Relaxed structures: Cu6Sn5 with Co on 4 of 12 Cu sites and Al on 1 of 10 Sn sites

The cell and atoms relaxed within their starting symmetry. The learned potential PET-MAD chose the sites of any additives.

The crystal (AlCo4Cu8Sn9), relaxed in r2SCAN:
22
Lattice="6.5034 0.081 0.025 2.6282 5.9612 0.0307 1.2838 0.8584 9.5184" pbc="T T T"
Cu 6.485 0.105 0.053
Sn 4.932 4.549 0.467
Cu 1.823 1.292 1.036
Sn 8.158 3.953 1.478
Co 3.944 2.62 1.93
Al 5.962 1.356 2.371
Co 3.545 5.315 2.453
Cu 5.883 3.881 2.847
Sn 3.012 0.642 3.286
Cu 7.859 5.203 3.843
Sn 3.646 3.621 4.367
Cu 7.149 0.546 4.701
Sn 6.768 3.181 5.18
Cu 2.537 1.676 5.748
Sn 7.473 6.392 6.202
Co 4.604 2.983 6.685
Co 6.87 1.666 7.214
Sn 4.284 5.421 7.152
Cu 6.593 4.277 7.618
Sn 2.413 2.929 8.092
Cu 8.458 5.649 8.636
Sn 5.406 2.34 9.192
